Relaxed structures from a DFT study of Ge on Y's site in YAl3N4 (Cm)

They can include metastable forms and reference structures, such as a clean host or a free molecule. Learned potentials proposed many of the starting structures, and made any amorphous part.

A periodic cell (Al27GeN36Y8, charge +1), relaxed in r2SCAN:
72
Lattice="0 -9.8123 0 9.1326 0 5.0285 -8.6343 -4.9061 5.0669" pbc="T T T"
N 0.131 -8.402 1.179
N 0.131 -1.412 1.183
N 0.155 -4.906 1.301
Al 1.855 -8.234 2.041
Al 1.856 -1.579 2.043
Al 1.852 -4.906 2.071
Al -1.341 -8.226 2.401
Al -1.333 -4.905 2.406
Al -1.342 -1.582 2.402
N -1.213 -9.81 3.428
N -1.187 -6.573 3.365
N 4.71 -4.907 3.416
N -1.185 -3.236 3.365
N 4.765 -8.194 3.466
N 4.768 -1.62 3.465
N 1.287 -8.182 3.891
N 1.29 -4.905 3.937
N 1.288 -1.628 3.894
N -4.642 -9.809 3.962
N -4.649 -6.515 3.993
N -4.648 -3.292 3.994
Al 0.401 -9.811 4.445
Al 0.412 -6.546 4.427
Al 6.327 -4.905 4.448
Al 0.414 -3.264 4.427
Al -5.523 -11.449 4.483
Al -5.524 -8.172 4.484
Al 6.363 -8.158 4.499
Al 6.366 -1.651 4.498
Al -5.545 -4.904 4.566
Y -2.708 -9.814 5.045
Y 3.209 -8.149 5.042
Y -2.676 -6.523 5.039
Y 3.212 -4.906 5.043
Y -2.675 -3.291 5.038
Y 3.212 -1.66 5.042
Ge 9.097 -0.003 5.016
N -2.571 -11.468 6.38
N 3.339 -9.811 6.358
N -2.571 -8.16 6.38
N 3.31 -6.509 6.44
N -2.508 -4.906 6.448
N 3.311 -3.302 6.439
N -5.845 -11.474 6.519
N 0.099 -9.811 6.488
N -5.845 -8.151 6.52
N 6.013 -8.172 6.497
N 0.116 -6.543 6.505
N 6.011 -4.904 6.493
N 0.115 -3.268 6.507
N 6.013 -1.636 6.494
N -5.756 -4.906 6.558
Al -0.864 -11.445 7.129
Al 5.041 -9.81 7.119
Al -0.863 -8.178 7.129
Al 5.042 -6.524 7.143
Al 5.042 -3.284 7.145
Al -0.795 -4.905 7.152
Al 1.827 -13.068 7.536
Al -4.037 -11.467 7.512
Al 1.866 -9.811 7.484
Al -4.037 -8.159 7.512
Al 1.827 -6.553 7.538
Al -4.015 -4.907 7.529
N 1.992 -11.434 8.485
N 1.991 -8.19 8.484
N 1.811 -4.904 8.714
N -1.408 -11.44 9.006
N -1.407 -8.183 9.006
N -1.199 -4.903 9.128
Y 0.513 -11.487 10.084
Y 0.514 -8.135 10.085

A periodic cell (Al27GeN36Y8, charge -1), relaxed in r2SCAN:
72
Lattice="0 -9.8123 0 9.1326 0 5.0285 -8.6343 -4.9061 5.0669" pbc="T T T"
Y 0.011 -3.124 0.009
N 0.103 -8.602 1.089
N 0.139 -4.955 1.254
N 0.213 -1.609 1.507
Al 1.794 -8.339 1.996
Al 1.822 -4.924 2.045
Al 1.904 -1.638 2.134
Al -1.308 -8.319 2.355
Al -1.316 -4.944 2.395
Al -1.319 -1.644 2.478
N -1.17 -6.638 3.314
N 4.698 -4.907 3.432
N -1.2 -3.325 3.435
N 4.766 -1.618 3.446
N -1.228 -9.851 3.49
N 4.687 -8.155 3.465
N 1.26 -8.226 3.87
N 1.286 -4.93 3.927
N -4.612 -13.064 3.99
N -4.633 -9.804 3.976
N -4.619 -6.517 3.999
N 1.342 -1.654 4.037
Al 0.404 -6.573 4.403
Al -5.525 -11.44 4.482
Al 0.401 -9.846 4.486
Al -5.514 -8.163 4.501
Al 6.313 -8.128 4.48
Al -5.528 -4.882 4.544
Al 6.33 -4.893 4.462
Al 0.418 -3.284 4.467
Al 6.402 -1.591 4.457
Y -2.639 -6.52 5.009
Y -2.683 -13.066 5.062
Y -8.614 -11.599 5.066
Y 3.285 -11.433 5.067
Y -2.721 -9.802 5.082
Y 3.158 -8.137 5.056
Y 3.2 -4.889 5.056
N -2.581 -11.44 6.429
N 3.355 -9.777 6.389
N -2.562 -8.135 6.387
N 3.3 -6.503 6.443
N -2.544 -4.898 6.397
N 3.361 -3.266 6.416
N -5.881 -11.502 6.498
N 0.1 -9.789 6.523
N -5.795 -8.194 6.541
N 6.007 -8.171 6.505
N 0.094 -6.521 6.482
N 6.012 -4.907 6.505
N 0.109 -3.25 6.516
N 6.039 -1.625 6.509
N -5.732 -4.943 6.561
Al 5.059 -9.795 7.134
Al 5.033 -6.533 7.144
Al 5.072 -3.272 7.147
Al -0.866 -11.426 7.162
Al -0.861 -8.148 7.153
Al -0.846 -4.871 7.162
Al 1.87 -13.038 7.52
Al -4.09 -11.456 7.517
Al 1.876 -9.78 7.517
Al -4.024 -8.16 7.526
Al -4.01 -4.894 7.532
Al 1.806 -6.484 7.606
N 1.997 -11.408 8.479
N 2.025 -8.169 8.5
N 1.977 -4.783 8.59
N -1.419 -14.599 9.02
N -1.413 -11.417 9.029
N -1.445 -8.179 9.01
Ge 0.436 -5.259 9.907

A periodic cell (Al54GeN72Y17, charge +1), relaxed in r2SCAN:
144
Lattice="-6.4205 -3.2708 -10.0826 -5.9223 -11.4476 0.0128 -11.8446 6.5415 0.0256" pbc="T T T"
Y -12.323 -11.495 -10.06
Y -12.325 -8.194 -10.065
Y -18.242 -3.255 -10.052
Y -18.24 0.048 -10.055
Y -18.264 -9.804 -10.04
Y -18.26 -6.535 -10.05
N -12.199 -13.309 -8.876
N -18.124 1.861 -8.869
N -12.179 -9.845 -8.727
N -18.096 -8.165 -8.694
N -12.185 -6.552 -8.716
N -18.12 -4.896 -8.699
N -12.196 -3.277 -8.723
N -18.103 -1.6 -8.718
N -12.195 -0.006 -8.717
N -15.438 -9.813 -8.594
N -9.518 -8.183 -8.614
N -15.436 -6.537 -8.593
N -21.392 -4.93 -8.584
N -9.514 -4.902 -8.621
N -15.445 -3.267 -8.599
N -9.516 -1.643 -8.624
N -15.471 0.026 -8.602
N -21.307 -8.174 -8.544
Al -10.478 -9.819 -7.977
Al -16.392 -8.171 -7.957
Al -22.317 -6.598 -7.99
Al -10.481 -6.55 -7.979
Al -16.407 -4.903 -7.964
Al -10.495 -3.275 -7.981
Al -16.401 -1.627 -7.967
Al -10.486 0.002 -7.981
Al -16.399 1.695 -8.011
Al -7.748 -4.85 -7.675
Al -7.751 -1.694 -7.675
Al -13.669 -9.82 -7.626
Al -19.56 -8.172 -7.564
Al -13.671 -6.546 -7.608
Al -19.598 -4.906 -7.586
Al -13.678 -3.275 -7.609
Al -19.593 -1.624 -7.619
Al -13.677 0.002 -7.603
N -13.511 -11.499 -6.703
N -7.59 -6.492 -6.718
N -13.547 -8.193 -6.613
N -19.466 -6.532 -6.576
N -13.549 -4.913 -6.614
N -19.477 -3.252 -6.605
N -7.631 -3.271 -6.644
N -13.564 -1.637 -6.616
N -13.531 1.631 -6.61
N -5.127 -1.644 -6.183
N -16.983 1.651 -6.168
N -11.032 -9.819 -6.106
N -16.956 -8.173 -6.08
N -11.03 -6.545 -6.103
N -16.968 -4.898 -6.09
N -11.053 -3.274 -6.114
N -16.959 -1.629 -6.097
N -11.033 -0.009 -6.107
Al -11.923 -11.458 -5.637
Al -11.924 -8.181 -5.59
Al -17.847 -6.536 -5.566
Al -11.934 -4.913 -5.591
Al -17.853 -3.262 -5.587
Al -6.016 -3.267 -5.628
Al -11.94 -1.638 -5.595
Al -17.844 0.013 -5.622
Al -11.921 1.629 -5.582
Y -9.076 -6.537 -5.058
Y -9.082 0.003 -5.064
Y -9.135 -13.066 -5.01
Y -9.109 -9.827 -4.993
Y -15.034 -8.143 -4.977
Y -15.047 -4.907 -4.994
Y -9.128 -3.268 -5.027
Y -15.042 -1.67 -4.975
Y -15.059 1.634 -5.034
N -8.969 -8.163 -3.687
N -8.981 -4.913 -3.687
N -8.98 -1.62 -3.692
N -14.905 0.002 -3.674
N -8.973 1.63 -3.693
N -14.888 3.27 -3.681
N -8.918 -11.455 -3.607
N -14.942 -6.502 -3.59
N -6.307 -6.528 -3.593
N -14.95 -3.312 -3.589
N -6.292 -3.26 -3.577
N -12.254 -1.65 -3.55
N -6.287 -0.003 -3.582
N -12.236 -8.171 -3.536
N -18.131 -6.541 -3.509
N -12.245 -4.909 -3.542
N -18.143 -3.266 -3.519
N -12.224 1.628 -3.55
Al -7.266 -8.159 -2.939
Al -13.21 -6.526 -2.893
Al -19.049 -4.908 -2.887
Al -7.272 -4.898 -2.945
Al -13.216 -3.289 -2.896
Al -7.274 -1.633 -2.948
Al -13.199 -0.003 -2.927
Al -7.271 1.637 -2.943
Al -13.187 3.259 -2.928
Al -10.445 -8.172 -2.563
Al -10.462 -4.912 -2.57
Al -4.513 -3.26 -2.578
Al -10.465 -1.637 -2.576
Al -16.387 0.017 -2.564
Al -4.526 0 -2.577
Al -10.457 1.618 -2.575
Al -16.423 -6.558 -2.496
Al -16.432 -3.253 -2.499
N -10.272 -9.827 -1.572
N -10.34 -6.544 -1.571
N -4.408 -4.893 -1.598
N -10.34 -3.272 -1.586
N -16.275 -1.607 -1.559
N -4.35 -1.615 -1.578
N -10.33 -0.009 -1.585
N -10.34 3.244 -1.572
N -16.447 -4.904 -1.33
N -7.817 -8.162 -1.066
N -7.831 -4.902 -1.075
N -7.821 -1.636 -1.078
N -13.756 -0.006 -1.055
N -7.823 1.637 -1.071
N -13.739 3.261 -1.054
N -13.795 -6.518 -1.025
N -13.798 -3.29 -1.026
N -1.688 0.002 -0.96
Al -8.722 -6.532 -0.551
Al -8.722 -3.268 -0.559
Al -8.715 -0.003 -0.559
Al -8.679 -9.793 -0.521
Al -2.756 -1.652 -0.529
Al -14.653 -1.629 -0.535
Al -14.64 1.631 -0.542
Al -8.724 3.264 -0.548
Al -14.678 -4.903 -0.446
Y -5.891 -1.645 0.011
Ge -0.024 0.002 -0.004
Y -5.886 1.631 0.008

A periodic cell (Al27GeN36Y8, charge +1), relaxed in HSE06:
72
Lattice="0 -9.8123 0 9.1326 0 5.0285 -8.6343 -4.9061 5.0669" pbc="T T T"
N 0.125 -8.402 1.165
N 0.125 -1.409 1.166
N 0.151 -4.906 1.299
Al 1.852 -8.233 2.037
Al 1.853 -1.576 2.038
Al 1.85 -4.905 2.07
Al -1.341 -8.23 2.401
Al -1.335 -4.907 2.407
Al -1.341 -1.583 2.399
N -1.216 -9.813 3.429
N -1.192 -6.576 3.37
N 4.707 -4.907 3.421
N -1.19 -3.238 3.368
N 4.765 -8.195 3.471
N 4.766 -1.62 3.47
N 1.292 -8.183 3.891
N 1.293 -4.904 3.938
N 1.293 -1.626 3.892
N -4.636 -9.809 3.963
N -4.645 -6.514 3.997
N -4.644 -3.292 3.997
Al 0.4 -9.811 4.444
Al 0.412 -6.546 4.422
Al 6.326 -4.904 4.449
Al 0.413 -3.262 4.422
Al -5.522 -11.448 4.483
Al -5.523 -8.172 4.484
Al 6.365 -8.157 4.502
Al 6.367 -1.651 4.5
Al -5.549 -4.904 4.568
Y -2.706 -9.814 5.046
Ge 9.099 -9.812 5.016
Y 3.211 -8.15 5.04
Y -2.673 -6.523 5.04
Y 3.212 -4.906 5.046
Y -2.672 -3.29 5.039
Y 3.214 -1.659 5.04
Y -8.616 -11.484 5.056
Y -8.616 -8.137 5.057
N -2.572 -11.467 6.376
N 3.337 -9.811 6.352
N -2.572 -8.16 6.376
N 3.308 -6.513 6.434
N -2.508 -4.906 6.443
N 3.309 -3.298 6.433
N -5.848 -11.472 6.519
N 0.098 -9.811 6.488
N 6.012 -8.172 6.498
N -5.848 -8.149 6.52
N 0.116 -6.544 6.506
N 6.007 -4.904 6.495
N 0.116 -3.266 6.508
N 6.012 -1.635 6.495
N -5.758 -4.904 6.56
Al -0.864 -11.445 7.13
Al 5.039 -9.81 7.118
Al -0.864 -8.178 7.13
Al 5.039 -6.524 7.145
Al 5.04 -3.285 7.146
Al -0.792 -4.905 7.152
Al 1.829 -13.069 7.537
Al -4.033 -11.468 7.514
Al 1.869 -9.814 7.485
Al -4.033 -8.159 7.514
Al 1.829 -6.558 7.538
Al -4.013 -4.907 7.529
N 1.991 -11.435 8.487
N 1.99 -8.193 8.487
N 1.803 -4.907 8.723
N -1.404 -11.438 9.009
N -1.404 -8.183 9.009
N -1.188 -4.903 9.134

A periodic cell (Al27GeN36Y8, net moment 1 μB), relaxed in HSE06:
72
Lattice="0 -9.8123 0 9.1326 0 5.0285 -8.6343 -4.9061 5.0669" pbc="T T T"
Y 0.001 -6.566 0.026
Y 0 -3.252 0.026
N 0.137 -8.415 1.152
N 0.136 -1.404 1.152
N 0.106 -4.91 1.357
Al 1.858 -8.241 2.034
Al 1.858 -1.576 2.034
Al 1.825 -4.909 2.086
Al -1.334 -8.261 2.385
Al -1.334 -1.558 2.384
Al -1.403 -4.91 2.523
N -1.139 -6.672 3.343
N -1.139 -3.15 3.342
N -1.204 -9.817 3.424
N 4.697 -4.91 3.398
N 4.76 -8.193 3.476
N 4.76 -1.627 3.475
N 1.322 -8.2 3.892
N 1.322 -1.617 3.893
N -4.672 -13.087 3.99
N -4.635 -9.813 3.975
N -4.673 -6.54 3.992
N 1.298 -4.908 3.957
Al 0.409 -9.815 4.439
Al 0.42 -6.567 4.417
Al 6.314 -4.909 4.435
Al 0.42 -3.25 4.417
Al -5.534 -11.445 4.491
Al -5.534 -8.183 4.492
Al 6.366 -8.163 4.497
Al 6.366 -1.653 4.496
Al -5.539 -4.908 4.557
Y -2.659 -6.481 4.965
Y 3.228 -4.908 5.049
Y -2.661 -3.336 4.965
Y -2.689 -9.817 5.054
Y 3.223 -8.16 5.053
Y 3.223 -1.656 5.052
N -2.572 -11.485 6.368
N 3.329 -9.814 6.375
N -2.574 -8.147 6.365
N 3.298 -6.519 6.439
N 5.968 -4.906 6.444
N 3.298 -3.298 6.438
N -5.866 -11.473 6.519
N 0.089 -9.815 6.48
N -5.866 -8.156 6.52
N 6.005 -8.182 6.489
N 0.121 -6.55 6.513
N -2.518 -4.909 6.471
N 0.122 -3.268 6.515
N 6.006 -1.632 6.488
N -5.754 -4.908 6.553
Al -0.878 -11.46 7.125
Al 5.035 -9.813 7.13
Al -0.878 -8.17 7.124
Al 5.033 -6.514 7.148
Al -0.807 -4.908 7.139
Al 5.033 -3.3 7.147
Al 1.82 -13.065 7.545
Al -4.024 -11.476 7.499
Al 1.846 -9.816 7.494
Al -4.026 -8.157 7.498
Al 1.82 -6.567 7.545
Al -4.005 -4.91 7.529
N 1.966 -11.43 8.505
N 1.965 -8.203 8.505
N 1.809 -4.91 8.712
N -1.405 -11.444 9.009
N -1.406 -8.184 9.009
N -1.186 -4.907 9.133
Ge 0.475 -4.909 10.064

A periodic cell (Al27GeN36Y8, charge -1), relaxed in HSE06:
72
Lattice="0 -9.8123 0 9.1326 0 5.0285 -8.6343 -4.9061 5.0669" pbc="T T T"
N 0.098 -8.589 1.083
N 0.138 -4.954 1.254
N 0.211 -1.603 1.491
Al 1.793 -8.337 1.996
Al 1.822 -4.925 2.045
Al 1.897 -1.639 2.133
Al -1.311 -8.319 2.357
Al -1.315 -4.944 2.394
Al -1.312 -1.644 2.475
N -1.174 -6.636 3.321
N 4.693 -4.91 3.436
N -1.2 -3.326 3.438
N 4.764 -1.618 3.446
N -1.228 -9.852 3.49
N 4.682 -8.158 3.468
N 1.266 -8.225 3.873
N 1.291 -4.93 3.928
N -4.608 -13.062 3.989
N -4.628 -9.803 3.976
N -4.616 -6.515 4.004
N 1.345 -1.652 4.038
Al 0.404 -6.572 4.399
Al -5.525 -11.439 4.479
Al 0.401 -9.845 4.486
Al -5.512 -8.164 4.502
Al 6.311 -8.129 4.479
Al -5.528 -4.878 4.546
Al 6.329 -4.895 4.46
Al 0.419 -3.283 4.467
Al 6.403 -1.592 4.453
Y -2.636 -6.522 5.011
Y -2.68 -13.066 5.061
Y -8.611 -11.59 5.065
Y 3.286 -11.433 5.068
Y -2.718 -9.8 5.081
Y 3.16 -8.137 5.056
Y -8.624 -8.042 5.071
Y 3.203 -4.892 5.059
N -2.581 -11.44 6.423
N 3.353 -9.778 6.384
N -2.563 -8.136 6.383
N 3.297 -6.505 6.442
N -2.547 -4.898 6.393
N 3.36 -3.266 6.412
N -5.882 -11.501 6.494
N 0.098 -9.789 6.524
N -5.797 -8.193 6.542
N 6.003 -8.171 6.506
N 0.093 -6.522 6.478
N 6.011 -4.908 6.505
N 0.106 -3.253 6.518
N 6.04 -1.625 6.507
N -5.737 -4.941 6.564
Al 5.059 -9.796 7.131
Al 5.031 -6.532 7.147
Al 5.074 -3.272 7.144
Al -0.865 -11.426 7.161
Al -0.86 -8.146 7.155
Al -0.847 -4.875 7.161
Al 1.872 -13.043 7.522
Al -4.085 -11.459 7.516
Al 1.877 -9.785 7.519
Al -4.022 -8.163 7.526
Al -4.011 -4.896 7.53
Al 1.802 -6.491 7.614
N 1.994 -11.413 8.483
N 2.025 -8.177 8.507
N 1.97 -4.784 8.6
N -1.408 -14.596 9.025
N -1.41 -11.419 9.03
N -1.443 -8.182 9.011
Ge 0.434 -5.233 9.907

A periodic cell (Al27GeN36Y8, charge +1), relaxed in DD-RSH-CAM:
72
Lattice="0 -9.8123 0 9.1326 0 5.0285 -8.6343 -4.9061 5.0669" pbc="T T T"
N 0.124 -8.401 1.162
N 0.124 -1.41 1.163
N 0.148 -4.906 1.297
Al 1.85 -8.233 2.036
Al 1.85 -1.575 2.037
Al 1.845 -4.904 2.069
Al -1.338 -8.231 2.4
Al -1.332 -4.907 2.408
Al -1.338 -1.582 2.399
N -1.213 -9.813 3.428
N -1.19 -6.576 3.371
N 4.71 -4.907 3.424
N -1.188 -3.237 3.37
N 4.769 -8.196 3.472
N 4.77 -1.619 3.471
N 1.292 -8.183 3.889
N 1.292 -4.904 3.937
N 1.293 -1.625 3.891
N -4.636 -9.809 3.963
N -4.646 -6.514 3.997
N -4.645 -3.292 3.997
Al 0.399 -9.811 4.44
Al 0.412 -6.546 4.417
Al 6.326 -4.904 4.448
Al 0.413 -3.262 4.417
Al -5.523 -11.447 4.48
Al -5.524 -8.172 4.481
Al 6.366 -8.156 4.501
Al 6.368 -1.652 4.5
Al -5.551 -4.904 4.568
Y -2.706 -9.814 5.045
Ge 9.1 -9.812 5.018
Y 3.212 -8.151 5.039
Y -2.674 -6.523 5.041
Y 3.21 -4.906 5.046
Y -2.672 -3.29 5.04
Y 3.215 -1.659 5.039
N -2.573 -11.466 6.375
N 3.337 -9.812 6.35
N -2.573 -8.161 6.374
N 3.306 -6.515 6.432
N -2.507 -4.906 6.442
N 3.308 -3.297 6.431
N -5.849 -11.471 6.521
N 0.096 -9.811 6.491
N 6.011 -8.172 6.501
N -5.85 -8.149 6.522
N 0.115 -6.544 6.511
N 6.005 -4.904 6.5
N 0.115 -3.266 6.513
N 6.011 -1.635 6.498
N -5.759 -4.904 6.563
Al -0.868 -11.444 7.13
Al 5.035 -9.81 7.118
Al -0.868 -8.178 7.13
Al 5.034 -6.523 7.145
Al 5.035 -3.285 7.146
Al -0.794 -4.905 7.153
Al 1.832 -13.067 7.537
Al -4.028 -11.467 7.516
Al 1.873 -9.814 7.485
Al -4.028 -8.16 7.516
Al 1.831 -6.56 7.539
Al -4.009 -4.907 7.53
N 1.993 -11.434 8.487
N 1.992 -8.194 8.487
N 1.804 -4.907 8.727
N -1.404 -11.437 9.009
N -1.404 -8.183 9.009
N -1.185 -4.902 9.136
Y 0.517 -11.485 10.083
Y 0.517 -8.137 10.083

A periodic cell (Al27GeN36Y8, charge -1), relaxed in DD-RSH-CAM:
72
Lattice="0 -9.8123 0 9.1326 0 5.0285 -8.6343 -4.9061 5.0669" pbc="T T T"
N 0.098 -8.579 1.084
N 0.136 -4.95 1.256
N 0.207 -1.594 1.476
Al 1.794 -8.333 1.997
Al 1.819 -4.924 2.045
Al 1.89 -1.637 2.128
Al -1.31 -8.315 2.359
Al -1.312 -4.943 2.397
Al -1.307 -1.641 2.473
N -1.175 -6.633 3.325
N 4.694 -4.911 3.438
N -1.195 -3.322 3.438
N 4.768 -1.618 3.448
N -1.223 -9.849 3.487
N 4.686 -8.158 3.468
N 1.268 -8.224 3.873
N 1.291 -4.93 3.928
N -4.607 -13.063 3.989
N -4.626 -9.804 3.975
N -4.618 -6.516 4.005
N 1.342 -1.651 4.033
Al 0.402 -6.571 4.395
Al 6.406 -1.596 4.45
Al -5.523 -11.438 4.476
Al 0.401 -9.843 4.482
Al -5.512 -8.166 4.499
Al 6.312 -8.132 4.477
Al -5.528 -4.878 4.545
Al 6.326 -4.898 4.458
Al 0.419 -3.283 4.464
Y -2.639 -6.523 5.016
Y -2.679 -13.069 5.06
Y -8.611 -11.583 5.064
Y 3.283 -11.436 5.064
Y -2.715 -9.803 5.077
Y 3.162 -8.138 5.057
Y -8.626 -8.041 5.063
Y 3.202 -4.895 5.06
N -2.581 -11.441 6.419
N 3.353 -9.781 6.381
N -2.566 -8.141 6.382
N 3.292 -6.507 6.444
N -2.548 -4.897 6.396
N 3.359 -3.268 6.411
N -5.88 -11.497 6.495
N 0.097 -9.791 6.526
N -5.8 -8.191 6.545
N 6.001 -8.171 6.509
N 0.089 -6.525 6.48
N 6.008 -4.909 6.51
N 0.107 -3.255 6.523
N 6.04 -1.626 6.51
N -5.741 -4.939 6.568
Al 5.056 -9.797 7.13
Al 5.025 -6.531 7.149
Al 5.07 -3.272 7.144
Al -0.869 -11.428 7.16
Al -0.865 -8.148 7.153
Al -0.849 -4.877 7.162
Al 1.877 -13.045 7.526
Al -4.078 -11.459 7.517
Al 1.883 -9.789 7.518
Al -4.019 -8.164 7.527
Al -4.01 -4.897 7.531
Al 1.801 -6.496 7.618
N 1.998 -11.415 8.485
N 2.028 -8.183 8.508
N 1.967 -4.786 8.608
N -1.398 -14.598 9.032
N -1.411 -11.42 9.029
N -1.445 -8.187 9.009
Ge 0.437 -5.218 9.913

A periodic cell (Al27GeN36Y8, net moment 1 μB), relaxed in DD-RSH-CAM:
72
Lattice="0 -9.8123 0 9.1326 0 5.0285 -8.6343 -4.9061 5.0669" pbc="T T T"
N 0.12 -8.411 1.161
N 0.119 -1.41 1.165
N 0.139 -4.908 1.301
Al 1.846 -8.239 2.038
Al 1.846 -1.581 2.038
Al 1.84 -4.908 2.07
Al -1.344 -8.24 2.401
Al -1.343 -4.911 2.421
Al -1.346 -1.581 2.402
N -1.217 -9.817 3.433
N -1.181 -6.594 3.362
N 4.712 -4.916 3.412
N -1.184 -3.232 3.365
N 4.763 -8.204 3.471
N 4.762 -1.621 3.468
N 1.297 -8.191 3.892
N 1.294 -4.908 3.938
N 1.295 -1.629 3.895
N -4.635 -9.813 3.964
N -4.645 -6.52 4.001
N -4.645 -3.295 3.996
Al 0.399 -9.815 4.44
Al 0.415 -6.551 4.416
Al 6.323 -4.908 4.445
Al 0.414 -3.267 4.418
Al -5.522 -11.452 4.478
Al -5.522 -8.176 4.48
Al 6.36 -8.162 4.498
Al 6.358 -1.656 4.498
Al -5.547 -4.909 4.566
Y -2.706 -9.813 5.049
Y 3.214 -8.143 5.038
Y -2.664 -6.519 5.023
Y 3.22 -4.907 5.029
Y -2.668 -3.3 5.023
Y 3.216 -1.664 5.037
Ge 9.096 -0.005 5.014
Y -8.617 -11.487 5.061
Y -8.619 -8.14 5.059
N -2.575 -11.474 6.375
N 3.334 -9.811 6.353
N -2.578 -8.157 6.375
N 3.304 -6.509 6.438
N -2.518 -4.91 6.447
N 3.302 -3.303 6.436
N -5.86 -11.477 6.51
N 0.091 -9.815 6.49
N -5.859 -8.153 6.514
N 6.007 -8.176 6.496
N 0.113 -6.546 6.515
N 6.002 -4.906 6.491
N 0.114 -3.269 6.518
N 6.006 -1.635 6.496
N -5.766 -4.908 6.56
Al -0.872 -11.45 7.133
Al 5.033 -9.811 7.12
Al -0.873 -8.178 7.131
Al 5.034 -6.522 7.149
Al -0.803 -4.907 7.148
Al 5.032 -3.292 7.144
Al 1.829 -13.069 7.541
Al -4.035 -11.475 7.515
Al 1.867 -9.816 7.484
Al -4.037 -8.161 7.517
Al 1.829 -6.561 7.541
Al -4.016 -4.91 7.531
N 1.989 -11.434 8.49
N 1.989 -8.199 8.489
N 1.802 -4.91 8.729
N -1.402 -11.443 9.013
N -1.403 -8.184 9.011
N -1.188 -4.908 9.134
